Relaxed surfaces of PbBi6P4O20 (P-1)

Miller indices refer to the conventional cell with roughly a = 7.0 Å, b = 7.7 Å, c = 9.3 Å, alpha = 107.5°, beta = 92.7°, gamma = 112.2°. A slab's termination, or an adsorbate's site, needn't be the most stable one. Unless it was free, the lattice is the bulk crystal's, which may come from another functional.

A (001) slab (24 Bi, 80 O, 16 P and 4 Pb atoms), relaxed in r2SCAN:
124
Lattice="7.6756 0 0 -2.3757 13.0222 0 0 0 31.8299" pbc="T T F"
Pb 0.135 0.071 7.513
O 4.676 4.278 7.919
O -0.921 11.119 7.969
O 3.799 8.972 8.071
O 1.029 2.094 8.203
Bi 2.151 10.173 8.413
Bi -0.579 3.834 8.479
O 3.694 0.91 8.721
O -1.256 7.546 8.714
O 3.305 12.37 8.664
O 0.585 5.83 8.868
O 6.061 1.76 9.231
P 4.24 4.672 9.305
P 5.049 0.598 9.356
P 0.036 7.147 9.433
O 1.082 8.298 9.364
O 3.721 6.094 9.5
P -0.986 11.231 9.488
Bi 4.609 8.169 9.773
O -1.543 12.676 9.761
Bi 2.057 1.802 9.968
O 3.194 3.744 9.982
O 0.433 11.091 10.109
O 5.61 4.532 10.152
O 5.75 10.241 10.19
O 0.309 3.467 10.481
O 2.845 10.05 10.455
O 4.877 0.308 10.874
O -0.204 6.933 10.965
Bi 1.306 5.195 11.618
Bi 6.22 2.936 11.712
Bi 1.108 9.454 11.654
Bi 3.951 11.637 11.655
O 0.141 1.208 12.327
O 2.708 7.752 12.302
O 4.376 4.368 12.838
O -0.507 4.64 12.774
O 2.109 11.134 12.811
O -0.726 10.907 12.879
Bi 5.562 6.356 13.076
Bi 0.515 12.841 13.106
O 1.998 3.581 13.16
O 4.604 10.048 13.25
O 3.935 1.997 13.481
O -1.086 8.511 13.512
P 3.44 3.45 13.669
P -1.611 9.951 13.719
P 7.507 0.897 13.808
O 1.338 6.336 13.818
P 2.457 7.412 13.791
O 3.997 12.862 13.828
O 3.762 6.887 14.427
O 1.117 0.382 14.491
O 6.978 2.183 14.493
O 1.943 8.669 14.529
O 6.207 5.84 15.037
Bi 2.857 10.853 15.128
O 1.197 12.38 15.059
O 3.531 3.796 15.164
Bi 0.214 4.376 15.154
O -1.494 10.286 15.212
Pb 4.891 1.594 15.89
Pb -0.128 8.161 15.94
O 3.881 12.49 16.618
Bi 4.549 5.379 16.676
O 1.232 5.959 16.666
Bi -0.47 11.924 16.702
O 6.232 3.915 16.793
O 1.19 10.397 16.771
O 2.82 1.085 17.301
O 5.46 7.572 17.337
O 3.646 9.372 17.339
O 1.002 2.867 17.403
P 2.306 2.342 18.039
O 3.425 3.419 18.012
P 4.932 8.857 18.022
O -1.61 9.915 18.002
P 3.998 12.826 18.111
P 1.323 6.304 18.161
O 5.849 1.244 18.318
O 0.828 7.758 18.349
O -2.217 12.729 18.58
O 2.765 6.173 18.67
Bi 1.873 9.936 18.724
Bi 6.877 3.398 18.754
O 0.387 5.387 18.992
O 0.279 11.643 19.019
O 3.113 11.87 18.951
O 5.27 5.115 19.055
O 2.055 2.002 19.528
O 4.622 8.546 19.503
Bi 6.218 6.818 20.118
Bi 3.655 0.3 20.176
Bi 3.457 4.56 20.212
Bi -1.564 11.14 20.174
O 4.967 2.821 20.864
O -0.114 9.446 20.956
O 4.455 6.287 21.349
O -0.457 12.727 21.375
O 4.313 12.535 21.64
O -0.847 5.223 21.678
O 1.954 11.686 21.721
O 1.569 6.01 21.848
Bi 2.706 7.952 21.861
Bi 0.154 1.586 22.057
O 3.93 10.101 22.069
O 1.042 3.661 22.33
P 3.373 11.546 22.342
P 4.727 2.608 22.397
O 3.681 1.457 22.465
P 0.523 5.083 22.525
P -0.286 9.157 22.474
O -1.298 7.995 22.599
O 4.178 3.925 22.962
O 6.019 2.208 23.116
O 1.069 8.844 23.108
O -0.917 10.407 23.166
Bi 5.343 5.921 23.351
Bi 0.237 12.603 23.417
O 3.734 7.661 23.626
O 0.964 0.783 23.759
O 0.087 5.477 23.911
O 3.308 11.658 23.861
Pb 4.628 9.684 24.317

A (001) slab (12 Bi, 40 O, 8 P and 2 Pb atoms), relaxed in r2SCAN:
62
Lattice="7.0297 0 0 -2.8934 7.1093 0 0 0 31.593" pbc="T T F"
Bi -1.464 6.556 7.535
O -0.57 4.748 7.752
O 3.126 7.006 7.973
O 1.282 2.289 8.243
Bi -0.946 2.81 8.513
O 2.945 0.517 8.719
O 3.665 2.938 8.97
P 2.496 1.962 9.125
O -2.254 6.127 9.524
P 3.31 6.727 9.461
O 2.366 5.703 10.103
O 6.159 0.947 10.25
O -0.627 3.613 10.502
O 2.109 1.963 10.628
Bi 0.123 5.741 10.95
Pb 3.659 3.917 11.42
Bi 0.213 2.149 12.01
O -1.794 5.977 12.24
O 1.054 4.322 12.358
O 4.974 2.185 12.781
O 1.089 6.948 12.891
P 4.006 1.25 13.541
O 2.603 1.899 13.523
P -2.174 5.929 13.737
O 3.716 4.909 13.897
O 0.259 0.21 14.21
Bi 1.262 5.005 14.361
O -0.948 5.472 14.562
O 0.321 3.014 14.696
O 4.436 1.091 15.017
Bi 1.486 1.479 15.668
Bi 5.426 3.177 15.925
O 2.476 3.566 16.576
O -0.439 1.642 16.897
O -2.063 6.293 17.031
Bi 2.756 6.761 17.232
O -0.377 4.447 17.383
O 0.303 6.857 17.696
P -0.838 5.837 17.856
O 4.309 2.758 18.07
P 2.906 3.407 18.052
O 2.929 4.817 18.702
O 1.938 2.471 18.812
O 5.858 0.335 19.235
O -1.217 5.789 19.353
Bi -0.331 2.508 19.583
Pb 3.252 0.74 20.173
Bi 3.895 6.025 20.643
O 4.803 2.693 20.965
O 0.509 1.043 21.091
O 0.753 3.71 21.343
O 1.653 6.063 21.49
P 0.708 5.039 22.132
O -0.758 5.639 22.069
P 4.416 2.695 22.468
O 3.247 1.718 22.623
O 3.966 4.139 22.874
Bi 0.828 1.846 23.08
O 5.63 2.367 23.35
O 0.892 4.759 23.621
O -2.442 7.018 23.841
Bi -1.547 5.21 24.058

A (-211) slab (24 Bi, 80 O, 16 P and 4 Pb atoms), relaxed in r2SCAN:
124
Lattice="10.2163 0 0 4.3098 12.9934 0 0 0 27.4165" pbc="T T F"
O 9.202 9.342 7.226
O 4.644 6.727 7.774
Pb 8.695 7.277 8.068
O 6.636 8.317 8.105
O 6.74 4.319 8.166
O 2.174 4.835 8.173
O 3.709 2.417 8.253
O 11.341 7.208 8.337
O 0.357 0.33 8.425
O 8.644 2.603 8.479
P 9.353 10.137 8.522
O 10.745 10.796 8.619
P 5.424 7.665 8.737
O 8.285 11.244 8.708
Bi 8.55 0.298 8.783
Bi 12.578 9.342 8.786
Bi 4.708 0.687 8.943
Bi 4.568 4.81 8.915
Bi 1.668 2.439 9.02
P 7.442 3.331 9.105
P 11.765 5.929 9.059
Bi 5.857 11.569 9.123
O 4.525 8.781 9.303
O 2.619 0.432 9.65
O 6.403 2.251 9.559
O 13.484 11.237 9.622
O 9.195 9.038 9.651
O 10.564 5.335 9.814
O 5.836 6.674 9.89
O 2.726 6.31 10.031
O 7.849 4.049 10.427
O 2.879 3.192 10.749
O 8.623 0.653 10.907
O 12.164 9.129 10.872
O 4.91 0.563 11.188
O 10.695 2.106 11.179
O 5.975 11.404 11.317
O 4.72 4.636 11.536
O 10.616 11.451 11.459
O 8.436 6.959 11.572
Bi 12.881 11.003 11.819
P 9.555 1.41 11.921
Bi 9.613 5.1 11.876
P 3.405 3.932 12
Bi 2.74 7.214 12.043
Bi 9.557 8.849 11.968
O 6.989 9.208 12.098
Pb 2.532 0.715 12.225
Bi 6.556 2.954 12.193
Bi 6.409 6.826 12.194
P 9.904 12.581 12.203
O 10.883 7.072 12.384
O 4.525 9.601 12.357
P 5.913 10.267 12.401
O 2.411 4.968 12.536
O 8.701 2.446 12.683
O 10.11 0.365 12.894
O 7.286 4.897 12.928
O 6.604 0.416 13.014
O 3.748 2.847 13.038
O 8.771 12.049 13.091
O 11.79 9.742 13.647
O 6.118 10.947 13.769
O 9.137 8.64 14.325
O 9.85 4.848 14.378
O 6.994 7.279 14.403
O 6.312 2.799 14.489
O 3.488 7.33 14.523
O 4.897 5.25 14.734
O 0.971 2.727 14.88
O 2.715 0.624 15.032
P 11.995 10.421 15.016
O 13.383 11.088 15.06
Bi 7.189 0.869 15.222
Bi 7.042 4.741 15.224
Pb 11.066 6.981 15.191
P 8.004 8.107 15.213
O 10.919 11.481 15.319
Bi 0.642 0.482 15.373
P 10.193 3.763 15.416
Bi 8.35 11.84 15.448
Bi 3.985 2.595 15.54
P 4.043 6.285 15.496
Bi 5.027 9.686 15.597
O 5.162 0.737 15.844
O 8.878 3.06 15.88
O 7.292 9.238 15.957
O 11.932 9.285 16.099
O 2.903 5.59 16.237
O 8.688 7.132 16.228
O 4.975 7.042 16.509
O 5.744 11.56 16.544
O 10.719 4.504 16.668
O 5.749 3.646 16.989
O 0.655 1.386 17.386
O 7.762 1.022 17.526
O 3.034 2.36 17.602
O 10.979 7.264 17.767
O 4.424 9.451 17.795
O 8.713 11.651 17.766
O 7.195 5.444 17.858
O 13.383 11.908 18.113
P 6.156 4.365 18.312
Bi 12.051 9.12 18.294
P 1.833 1.767 18.357
Bi 11.93 5.257 18.397
Bi 9.03 2.885 18.501
Bi 8.89 7.008 18.473
Bi 5.048 7.397 18.634
Bi 5.33 11.347 18.631
P 8.174 0.03 18.679
O 9.623 9.445 18.709
O 7.162 9.893 18.797
O 4.954 5.093 18.938
P 8.555 10.551 18.894
O 3.025 7.365 18.991
O 2.257 0.488 19.079
O 1.208 2.86 19.244
O 9.889 5.278 19.164
Pb 4.903 0.418 19.348
O 6.858 3.376 19.25
O 11.272 12.371 19.312
O 8.954 0.968 19.642
O 8.706 11.346 20.19

A (1-22) slab (24 Bi, 80 O, 16 P and 4 Pb atoms), relaxed in r2SCAN with the first 64 atoms held:
124
Lattice="10.1001 0 0 0.9397 13.2037 0 0 0 29.6734" pbc="T T F"
O 1.05 4.419 11.509
O 3.941 4.652 11.655
O 10.091 9.301 11.99
O 8.162 3.561 12.154
O 3.266 8.332 12.244
O 10.71 12.107 12.45
O 8.733 7.272 12.518
O 3.82 11.738 12.466
O 5.405 7.077 12.619
O 3.897 2.389 12.733
Bi 10.068 2.838 12.679
Bi 2.032 10.341 12.836
O 8.229 12.387 12.832
P 4.069 3.892 12.993
P 9.368 8.537 13.124
Pb 6.381 1.646 13.209
Bi 6.257 11.116 13.157
Bi 7.444 5.379 13.262
P 4.333 7.958 13.295
P 9.632 12.603 13.426
O 5.472 4.108 13.587
Bi 1.569 6.155 13.583
Bi 2.693 0.454 13.739
O 8.864 0.902 13.685
O 8.296 9.418 13.799
O 4.968 9.224 13.9
O 2.991 4.388 13.969
O 9.881 4.757 13.952
O 10.435 8.163 14.175
O 5.539 12.934 14.264
O 3.61 7.194 14.429
O 9.76 11.844 14.764
O 2.551 12.076 14.909
O 7.761 3.522 15.245
O 6.772 10.986 15.409
O 0.936 2.553 15.498
O 1.491 5.959 15.721
O 8.38 6.328 15.704
O 6.404 1.493 15.773
O 3.076 1.298 15.874
Bi 8.678 10.262 15.934
O 2.507 9.814 15.988
Bi 9.802 4.562 16.091
O 5.899 6.608 16.086
P 2.679 11.316 16.248
P 7.038 2.758 16.379
Bi 3.928 5.337 16.411
P 2.004 2.179 16.549
Pb 4.991 9.07 16.464
Bi 6.054 12.804 16.517
P 7.302 6.824 16.681
Bi 9.34 0.376 16.837
O 4.082 11.533 16.842
O 7.474 8.327 16.94
Bi 1.303 7.879 16.994
O 5.966 3.639 17.054
O 2.638 3.445 17.155
O 1.602 11.813 17.224
O 8.491 12.182 17.207
O 8.106 2.384 17.43
O 3.21 7.155 17.519
O 1.281 1.415 17.683
O 7.43 6.064 18.019
O 10.322 6.297 18.164
Bi 7.703 11.714 7.604
O 9.426 10.856 8.159
O 6.305 10.407 8.491
O 1.492 2.04 8.89
O 4.705 1.102 8.95
O 1.106 13.109 9.232
O 5.301 4.363 9.323
O 2.133 4.873 9.29
O 7.791 13.002 9.323
O 6.297 8.114 9.53
O 9.634 5.055 9.573
Bi 3.492 3.187 9.811
P 0.765 1.182 9.899
P 6.385 9.619 9.863
P 5.696 0.636 10
Bi 7.535 3.762 9.975
Pb 9.027 7.61 10.149
P 0.936 5.259 10.197
Bi 10.062 11.484 10.17
Bi 3.829 11.93 10.325
Bi 5.038 6.373 10.43
O 9.704 1.93 10.616
O 1.052 6.736 10.593
O 7.692 9.914 10.584
O 6.393 1.839 10.697
O 5.177 10.08 10.7
O 2.001 10.712 10.675
O 1.785 0.71 10.999
O 6.98 5.604 11.013
O 5.943 12.996 11.091
O 6.368 10.924 18.582
O 4.391 5.112 18.66
O 9.587 10.007 18.675
O 9.371 0.004 18.999
O 6.194 0.636 18.973
O 4.979 8.877 18.977
O 3.68 0.802 19.09
O 10.319 3.98 19.081
O 1.668 8.786 19.057
Bi 6.334 4.343 19.243
Bi 8.482 11.99 19.348
Pb 2.344 3.106 19.525
P 10.436 5.457 19.477
Bi 2.25 12.436 19.504
Bi 3.836 6.954 19.698
P 5.675 10.08 19.674
P 4.986 1.097 19.81
P 10.607 9.534 19.775
Bi 7.88 7.529 19.863
O 5.074 2.602 20.144
O 1.738 5.661 20.101
O 6.071 6.353 20.35
O 9.239 5.844 20.384
O 1.105 10.811 20.441
O 4.52 10.918 20.35
O 6.666 9.615 20.723
O 9.88 8.676 20.783
O 5.067 0.309 21.182
O 2.885 13.064 21.515
Bi 4.608 12.206 22.069

A (1-11) slab (24 Bi, 80 O, 16 P and 4 Pb atoms), relaxed in r2SCAN with the first 46 atoms held:
124
Lattice="10.1001 0 0 -2.7798 16.2135 0 0 0 25.062" pbc="T T F"
O 1.725 2.371 10.799
O 8.162 5.452 10.796
O 0.335 10.478 10.799
O 6.772 13.558 10.796
Bi 2.959 0.293 11.063
Bi 7.444 7.561 11.081
Bi 1.569 8.4 11.063
Bi 6.054 15.668 11.081
O 5 1.585 11.42
P 4.069 6.091 11.431
O 3.61 9.692 11.42
P 2.679 14.198 11.431
Bi -0.032 4.999 11.567
Bi -1.422 13.106 11.567
O 3.897 4.611 11.797
O 2.507 12.717 11.797
O 5.472 6.527 11.888
O 4.082 14.634 11.888
O -0.219 7.269 11.962
O -1.609 15.375 11.962
O 2.991 6.937 12.126
O 1.602 15.044 12.126
Pb 6.381 4.121 12.531
Pb 4.991 12.227 12.531
O 9.77 1.304 12.936
O 8.38 9.411 12.936
O 2.881 0.973 13.1
O 1.491 9.079 13.1
O 7.289 1.714 13.174
O 5.899 9.821 13.174
O 8.864 3.631 13.265
O 7.474 11.737 13.265
Bi 2.693 3.242 13.495
Bi 1.303 11.349 13.495
P 8.692 2.15 13.631
O 7.761 6.656 13.642
P 7.302 10.257 13.631
O 6.372 14.763 13.642
Bi 5.318 0.68 13.981
Bi -0.298 7.948 13.999
Bi 3.928 8.787 13.981
Bi -1.688 16.055 13.999
O 4.6 2.79 14.266
O 0.936 5.87 14.263
O 3.21 10.897 14.266
O -0.453 13.977 14.263
Pb 0.617 0.223 7.437
O 2.104 5.383 7.607
O 0.797 13.488 7.609
O -1.79 13.94 7.816
O 5.07 4.912 7.851
O -0.428 5.617 8.039
O 3.921 12.982 8.14
Bi 4.981 7.03 8.152
Bi 3.597 15.096 8.232
O -0.17 15.753 8.173
O 1.249 2.457 8.309
P -0.361 14.211 8.316
O -0.056 10.789 8.402
P 0.988 6.081 8.457
O 1.183 7.561 8.523
Bi 3.398 4.053 8.833
Bi 7.76 4.708 8.775
Bi 6.116 12.731 8.786
O 4.7 1.914 8.947
O 6.848 6.681 9.021
O 3.239 10.076 8.975
Bi 1.816 11.935 9.008
O 5.586 14.903 8.953
O 0.119 0.765 9.642
P 0.641 2.258 9.707
O 5.287 8.791 9.735
O -1.402 8.987 9.676
P -0.792 10.376 9.699
O 6.752 0.689 9.78
O -0.233 13.85 9.834
O 1.255 5.473 9.911
O 3.906 6.22 9.884
O 2.468 14.392 9.908
O -0.525 3.204 10.035
P 5.743 1.84 10.063
P 4.321 9.939 10.064
O -1.876 11.437 10.056
O 6.502 3.186 10.209
O 5.121 11.269 10.205
O 6.25 5.079 14.858
O 4.869 13.162 14.853
O 3.148 4.911 15.006
P 7.051 6.409 14.998
O 1.796 13.144 15.027
P 5.629 14.508 14.999
O 8.903 1.956 15.154
O 1.504 2.498 15.228
O 7.465 10.128 15.178
O 0.017 10.875 15.151
O 6.084 7.557 15.327
O 4.62 15.659 15.282
P 2.063 5.972 15.363
O 2.673 7.361 15.386
P 0.631 14.09 15.355
O 1.152 15.583 15.42
O 4.524 9.667 16.041
O 5.785 1.445 16.109
Bi -0.545 4.413 16.054
O 8.132 6.272 16.087
O 6.671 14.435 16.115
Bi 7.974 12.295 16.229
Bi 5.255 3.617 16.276
Bi 3.611 11.64 16.287
O 0.088 8.787 16.539
P 0.284 10.267 16.605
P 1.632 2.137 16.746
O 1.327 5.559 16.66
Bi 7.774 1.252 16.83
O 0.022 13.891 16.753
O 1.441 0.595 16.889
O 7.45 3.366 16.922
Bi 6.39 9.318 16.91
O 1.699 10.731 17.023
O 3.062 2.408 17.246
O 6.301 11.436 17.211
O 0.474 2.86 17.453
O -0.833 10.965 17.455
Pb 0.655 16.125 17.625

A (001) slab (36 Bi, 120 O, 24 P and 6 Pb atoms), relaxed in r2SCAN with the first 76 atoms held:
186
Lattice="7.6756 0 0 -2.3757 13.0222 0 0 0 40.5149" pbc="T T F"
O 6.197 5.816 15.036
O 1.172 12.327 15.036
O 3.606 3.818 15.174
Bi 0.199 4.331 15.203
O -1.42 10.329 15.174
Bi 2.849 10.842 15.203
Pb 4.894 1.622 15.915
Pb -0.131 8.133 15.915
Bi 4.564 5.423 16.627
Bi -0.461 11.935 16.627
O 1.157 5.937 16.656
O 3.807 12.448 16.656
O 6.241 3.938 16.794
O 1.216 10.449 16.794
O 2.764 1.079 17.243
O 5.414 7.591 17.243
O 1.005 2.904 17.385
O 3.655 9.415 17.385
P 2.287 2.321 18.018
O 3.435 3.358 18.019
P 4.937 8.833 18.018
O -1.591 9.869 18.019
P 1.287 6.281 18.15
P 3.937 12.792 18.15
O 5.853 1.222 18.337
O 0.828 7.733 18.337
O 2.743 6.122 18.612
O -2.282 12.633 18.612
Bi 6.875 3.458 18.744
Bi 1.85 9.969 18.744
O 0.377 5.354 18.984
O 3.027 11.865 18.984
O 5.293 5.102 19.111
O 0.268 11.613 19.111
O 1.993 1.966 19.492
O 4.642 8.477 19.492
Bi 3.484 4.568 20.139
Bi -1.542 11.079 20.139
Bi 3.524 0.297 20.376
Bi 6.174 6.809 20.376
O 5.015 2.899 21.023
O -0.011 9.411 21.023
O 4.364 6.274 21.404
O -0.661 12.785 21.404
O 1.605 6.023 21.53
O 4.255 12.534 21.53
Bi 0.132 1.407 21.771
Bi 2.782 7.919 21.771
O -0.762 5.255 21.903
O 1.888 11.766 21.903
O 1.154 3.643 22.178
O 3.804 10.154 22.178
P 0.695 5.095 22.365
P 3.345 11.606 22.365
O 3.573 1.507 22.496
P 4.721 2.544 22.496
O -1.453 8.018 22.496
P -0.305 9.055 22.496
O 6.002 1.961 23.13
O 0.976 8.473 23.13
O 4.243 3.786 23.271
O -0.782 10.297 23.271
O 0.766 0.927 23.72
O 3.416 7.438 23.72
O 0.825 5.439 23.859
Bi 5.093 5.953 23.888
O 3.475 11.95 23.859
Bi 0.068 12.464 23.888
Pb 2.113 3.243 24.6
Pb 4.763 9.755 24.6
Bi 6.809 0.534 25.312
O 3.402 1.047 25.341
Bi 1.783 7.045 25.312
O 6.051 7.559 25.341
O 3.46 5.56 25.479
O -1.566 12.071 25.479
Pb 0.151 0.064 7.508
O 4.701 4.271 7.904
O -0.907 11.119 7.956
O 3.825 8.962 8.06
O 1.048 2.087 8.194
Bi 2.177 10.163 8.404
Bi -0.556 3.834 8.47
O 3.714 0.902 8.714
O -1.232 7.535 8.707
O 3.325 12.362 8.666
O 0.606 5.817 8.847
O 6.077 1.753 9.243
P 4.26 4.664 9.29
P 5.064 0.588 9.357
P 0.062 7.131 9.42
O 1.108 8.281 9.353
O 3.739 6.086 9.483
P -0.967 11.223 9.476
Bi 4.632 8.16 9.763
O -1.518 12.668 9.758
Bi 2.078 1.798 9.957
O 3.22 3.732 9.967
O 5.63 4.529 10.139
O 0.455 11.077 10.089
O 5.77 10.23 10.173
O 2.868 10.034 10.445
O 0.325 3.455 10.477
O 4.883 0.3 10.874
O -0.178 6.913 10.954
Bi 1.313 5.184 11.648
Bi 1.129 9.442 11.637
Bi 6.232 2.917 11.686
Bi 3.959 11.623 11.669
O 2.735 7.761 12.321
O 0.145 1.221 12.354
O 4.381 4.365 12.821
O -0.51 4.625 12.765
O -0.716 10.907 12.822
O 2.107 11.13 12.786
Bi 5.575 6.328 13.06
Bi 0.538 12.817 13.073
O 2.015 3.582 13.206
O 4.626 10.048 13.253
O 3.956 1.997 13.505
O -1.065 8.515 13.506
P 3.467 3.452 13.682
P -1.583 9.959 13.691
P 7.509 0.878 13.829
O 1.335 6.341 13.809
P 2.467 7.404 13.802
O 3.996 12.849 13.835
O 3.766 6.85 14.432
O 1.122 0.341 14.491
O 6.992 2.148 14.55
O 1.966 8.649 14.566
O 0.015 2.728 25.949
O 2.665 9.228 25.965
O 0.86 11.035 26.024
O 5.892 4.526 26.082
P -0.485 3.972 26.713
O 0.647 5.035 26.705
P 2.149 10.498 26.686
O 3.286 11.549 26.68
P 3.564 1.418 26.824
P 6.19 7.924 26.833
O 3.047 2.861 27.009
O 5.702 9.379 27.01
O 5.032 1.329 27.261
O -0.034 7.794 27.309
Bi -0.932 11.581 27.442
Bi 4.083 5.048 27.455
O 7.55 0.247 27.728
O 2.698 0.47 27.693
O 2.492 6.751 27.75
O 5.277 7.011 27.694
O 6.922 3.616 28.194
O 1.837 10.156 28.161
Bi 3.425 8.459 28.829
Bi 3.323 12.775 28.846
Bi 0.853 1.934 28.878
Bi 0.669 6.192 28.867
O 2.16 4.463 29.561
O 4.774 11.076 29.64
O 1.657 7.921 30.038
O 6.789 1.343 30.07
O 3.887 1.146 30.342
O 1.527 0.3 30.425
O 4.028 6.847 30.376
O -1.238 7.644 30.548
Bi -0.096 9.578 30.558
Bi 5.025 3.217 30.751
O 1.124 11.73 30.757
P 2.949 0.153 31.039
O 5.918 5.291 31.032
P 1.92 4.245 31.094
O 0.873 3.095 31.162
P 5.397 6.712 31.225
P 4.593 10.788 31.158
O 3.581 9.624 31.272
O 1.375 5.559 31.668
O 3.213 3.841 31.808
O -1.732 10.474 31.801
O 3.957 12.036 31.849
Bi 2.538 7.542 32.045
Bi -0.196 1.213 32.111
O 0.933 9.289 32.32
O 5.832 2.414 32.455
O 2.888 0.257 32.559
O 4.956 7.105 32.61
Pb 1.831 11.312 33.007
